Relaxed point defects in FLi (P63/mmc)

Each is one defect in a periodic cell, named by the atoms that it adds and removes. Nearby atoms may have rearranged, and its site needn't be the most stable one. Unless it was free, the lattice is the bulk crystal's, which may come from another functional.

Mg in place of one Li atom (F48Li47Mg, charge +1), relaxed in r2SCAN:
96
Lattice="-8.393 -4.8457 0 0 -9.6915 0 -5.5954 0 9.3965" pbc="T T T"
F -4.2 -12.112 0.007
F -2.795 -4.851 0.005
F -1.393 -2.421 0.006
Li -8.39 -11.312 1.128
Li -6.989 -8.883 1.147
Li -4.198 -8.882 1.148
Li -1.394 -8.881 1.128
Li -5.595 -6.465 1.148
Li -2.799 -6.469 1.15
Li -6.998 -4.037 1.129
Li -5.6 -11.301 1.151
Li -8.384 -6.459 1.151
Li -4.211 -4.048 1.173
Li -1.383 -4.048 1.173
Li -2.796 -1.597 1.173
F -4.191 -10.497 2.35
F -8.391 -8.082 2.35
F -5.595 -8.077 2.347
F -4.201 -5.652 2.349
F -2.797 -3.231 2.349
F -8.393 -12.922 2.362
F -9.793 -10.505 2.354
F -6.993 -10.502 2.351
F -2.794 -8.074 2.351
F -9.786 -5.654 2.354
F -6.996 -5.654 2.351
F -5.596 -3.227 2.354
Li -9.834 -13.756 3.48
Li -8.391 -11.256 3.48
Li -5.571 -11.293 3.526
Li -9.795 -8.877 3.541
Li -6.989 -8.878 3.532
Li -4.202 -8.885 3.531
Li -8.391 -6.489 3.526
Li -5.59 -6.468 3.531
Li -2.821 -6.448 3.526
Li -6.949 -4.065 3.478
Li -4.187 -4.039 3.541
Li -2.8 -1.623 3.541
F -9.77 -12.128 4.726
F -8.393 -9.704 4.705
F -5.589 -9.692 4.694
F -9.788 -7.274 4.696
F -6.996 -7.273 4.693
F -4.198 -7.266 4.693
F -11.179 -4.841 4.705
F -8.391 -4.82 4.729
F -5.605 -4.839 4.704
F -2.801 -4.846 4.696
F -7.015 -2.437 4.729
F -4.194 -2.42 4.695
Li -11.285 -12.923 5.846
Li -9.839 -10.418 5.85
Li -6.946 -10.417 5.846
Li -8.391 -8.079 5.847
Li -5.595 -8.077 5.842
Li -9.838 -5.737 5.849
Li -6.945 -5.738 5.846
Li -4.199 -5.654 5.847
Li -4.194 -0.807 5.848
Li -11.189 -8.077 5.851
Mg -8.394 -3.231 5.874
Li -5.499 -3.231 5.85
F -11.179 -11.314 7.037
F -8.391 -11.341 7.03
F -9.789 -8.886 7.045
F -6.993 -8.886 7.043
F -4.194 -8.884 7.043
F -11.188 -6.461 7.045
F -5.594 -6.462 7.043
F -8.392 -6.449 7.037
F -9.762 -4.024 7.03
F -7.022 -4.022 7.03
F -4.196 -4.039 7.045
F -5.606 -1.622 7.037
Li -12.591 -10.495 8.248
Li -8.394 -8.082 8.248
Li -5.594 -8.077 8.243
Li -12.583 -5.655 8.248
Li -11.21 -12.91 8.264
Li -9.813 -10.485 8.267
Li -6.97 -10.488 8.264
Li -11.189 -8.077 8.255
Li -9.792 -5.682 8.269
Li -6.993 -5.68 8.264
Li -5.569 -3.219 8.267
Li -8.392 -3.231 8.432
F -12.591 -12.113 9.391
F -11.193 -9.692 9.393
F -8.39 -9.7 9.385
F -12.586 -7.266 9.394
F -9.788 -7.274 9.394
F -6.994 -7.273 9.392
F -13.983 -4.845 9.392
F -11.183 -4.84 9.385
F -5.603 -4.843 9.386

Mg in place of one Li atom (F48Li47Mg, charge -1), loosely relaxed in r2SCAN:
96
Lattice="-8.393 -4.8457 0 0 -9.6915 0 -5.5954 0 9.3965" pbc="T T T"
F -7.004 -12.107 0.005
F -8.361 -9.721 0.013
F -5.615 -4.851 0.021
F -4.206 -12.064 0.096
F -2.798 -4.88 0.077
F -1.387 -2.391 0.065
Li -6.974 -8.911 1.129
Li -4.194 -8.88 1.142
Li -5.585 -6.475 1.118
Li -2.788 -6.485 1.141
Li -8.385 -6.416 1.098
Li -8.393 -11.32 1.169
Li -5.611 -11.309 1.167
Li -1.413 -8.886 1.171
Li -6.989 -4.06 1.179
Li -4.227 -4.06 1.181
Li -1.379 -4.082 1.154
Li -2.807 -1.592 1.17
F -6.954 -5.736 2.22
F -1.443 -0.854 2.245
F -8.394 -12.955 2.296
F -6.97 -10.516 2.319
F -4.191 -10.491 2.337
F -8.379 -8.214 2.262
F -5.585 -8.105 2.313
F -2.812 -8.079 2.316
F -4.212 -5.667 2.33
F -1.408 -5.672 2.323
F -2.805 -3.26 2.345
F -5.599 -3.246 2.347
Li -8.389 -6.849 3.374
Li -5.512 -11.283 3.516
Li -9.853 -8.991 3.547
Li -6.934 -8.991 3.536
Li -4.147 -8.871 3.534
Li -5.629 -6.491 3.508
Li -2.886 -6.438 3.501
Li -2.766 -1.647 3.526
Li -9.652 -13.857 3.622
Li -8.403 -11.376 3.609
Li -7.118 -4.147 3.622
Li -4.246 -4.023 3.551
F -8.368 -5.445 4.277
F -10.014 -11.807 4.678
F -6.783 -11.83 4.689
F -8.392 -9.674 4.694
F -5.504 -9.638 4.694
F -9.835 -7.41 4.665
F -6.94 -7.419 4.66
F -4.226 -7.259 4.682
F -5.594 -4.886 4.662
F -2.892 -4.785 4.698
F -4.168 -2.411 4.689
F -2.803 -0.044 4.651
Li -9.678 -5.709 5.667
Li -7.09 -5.714 5.68
Li -11.186 -12.892 5.812
Li -9.879 -10.381 5.845
Li -6.91 -10.384 5.843
Li -11.22 -8.053 5.833
Li -8.387 -8.098 5.821
Li -5.561 -8.058 5.832
Li -4.233 -5.647 5.831
Li -5.593 -3.198 5.825
Li -4.155 -0.795 5.831
Mg -8.402 -3.229 6.01
F -12.577 -13.698 7.042
F -8.388 -6.515 7.026
F -5.61 -6.45 7.027
F -11.167 -6.443 7.026
F -4.204 -4.01 7.041
F -11.229 -11.255 7.083
F -8.393 -11.231 7.13
F -9.809 -8.865 7.051
F -6.975 -8.867 7.052
F -5.555 -1.563 7.078
F -9.825 -3.903 7.405
F -6.95 -3.925 7.369
Li -12.609 -10.48 8.233
Li -11.183 -8.062 8.224
Li -8.39 -8.073 8.233
Li -5.599 -8.061 8.241
Li -12.563 -5.622 8.229
Li -9.79 -5.634 8.21
Li -6.986 -5.647 8.214
Li -11.244 -12.875 8.302
Li -9.81 -10.487 8.264
Li -6.981 -10.482 8.261
Li -5.545 -3.193 8.29
Li -8.394 -3.24 8.523
F -11.189 -9.682 9.385
F -8.403 -9.667 9.389
F -5.593 -9.675 9.37
F -12.572 -7.274 9.368
F -9.793 -7.265 9.372
F -6.995 -7.269 9.378

Mg in place of one Li atom (F48Li47Mg, atomic moments summing to 0.5 μB), loosely relaxed in r2SCAN:
96
Lattice="-8.393 -4.8457 0 0 -9.6915 0 -5.5954 0 9.3965" pbc="T T T"
F -5.612 -4.857 0.039
F -1.375 -2.413 0.015
F -4.191 -12.058 0.09
F -2.748 -4.862 0.082
Li -8.394 -11.31 1.123
Li -6.988 -8.881 1.135
Li -4.195 -8.884 1.135
Li -1.384 -8.877 1.146
Li -8.375 -6.453 1.14
Li -5.592 -6.464 1.137
Li -7.001 -4.048 1.131
Li -5.597 -11.294 1.158
Li -2.781 -6.466 1.154
Li -4.208 -4.044 1.174
Li -1.369 -4.05 1.176
Li -2.799 -1.58 1.173
F -8.384 -12.925 2.318
F -6.992 -10.504 2.335
F -4.222 -10.504 2.317
F -8.378 -8.08 2.333
F -5.594 -8.084 2.325
F -2.795 -8.082 2.324
F -6.963 -5.686 2.291
F -4.188 -5.665 2.348
F -1.378 -5.632 2.311
F -1.4 -0.817 2.328
F -5.598 -3.232 2.356
F -2.794 -3.228 2.35
Li -9.852 -13.794 3.535
Li -8.385 -11.26 3.475
Li -5.596 -11.317 3.54
Li -9.79 -8.881 3.545
Li -6.988 -8.892 3.532
Li -4.235 -8.907 3.507
Li -8.36 -6.498 3.511
Li -5.58 -6.477 3.536
Li -2.802 -6.442 3.522
Li -6.927 -4.08 3.472
Li -4.186 -4.054 3.548
Li -2.833 -1.663 3.526
F -9.751 -11.852 4.601
F -2.993 -9.821 4.583
F -8.133 -4.96 4.575
F -5.643 -9.725 4.686
F -8.373 -9.647 4.686
F -9.791 -7.277 4.683
F -6.956 -7.326 4.681
F -4.188 -7.291 4.684
F -5.531 -4.869 4.695
F -2.806 -4.807 4.69
F -7.054 -2.472 4.738
F -4.238 -2.46 4.689
Li -11.287 -12.988 5.807
Li -7 -10.469 5.835
Li -9.826 -10.407 5.828
Li -11.212 -8.081 5.836
Li -8.379 -8.07 5.837
Li -5.594 -8.109 5.83
Li -6.925 -5.751 5.812
Li -9.886 -5.745 5.793
Li -4.172 -5.67 5.834
Li -5.559 -3.266 5.838
Li -4.242 -0.843 5.827
Mg -8.556 -3.331 5.889
F -11.192 -11.298 7.045
F -8.385 -11.332 7.025
F -9.794 -8.88 7.049
F -6.989 -8.898 7.05
F -4.206 -8.898 7.04
F -11.199 -6.472 7.04
F -8.385 -6.474 7.041
F -5.586 -6.474 7.043
F -7.008 -4.037 7.015
F -4.196 -4.041 7.048
F -5.609 -1.625 7.043
F -9.709 -3.968 7.496
Li -12.587 -10.496 8.233
Li -6.978 -10.49 8.248
Li -11.189 -8.074 8.243
Li -8.387 -8.077 8.235
Li -5.593 -8.078 8.238
Li -7.006 -5.663 8.246
Li -12.57 -5.648 8.241
Li -5.575 -3.224 8.24
Li -11.201 -12.899 8.287
Li -9.807 -10.506 8.252
Li -9.777 -5.656 8.28
Li -8.383 -3.214 8.478
F -12.589 -12.108 9.395
F -11.194 -9.682 9.386
F -8.387 -9.688 9.38
F -12.589 -7.275 9.379
F -9.782 -7.273 9.39
F -6.988 -7.276 9.384
F -5.587 -4.842 9.373
F -5.595 -0.005 9.38
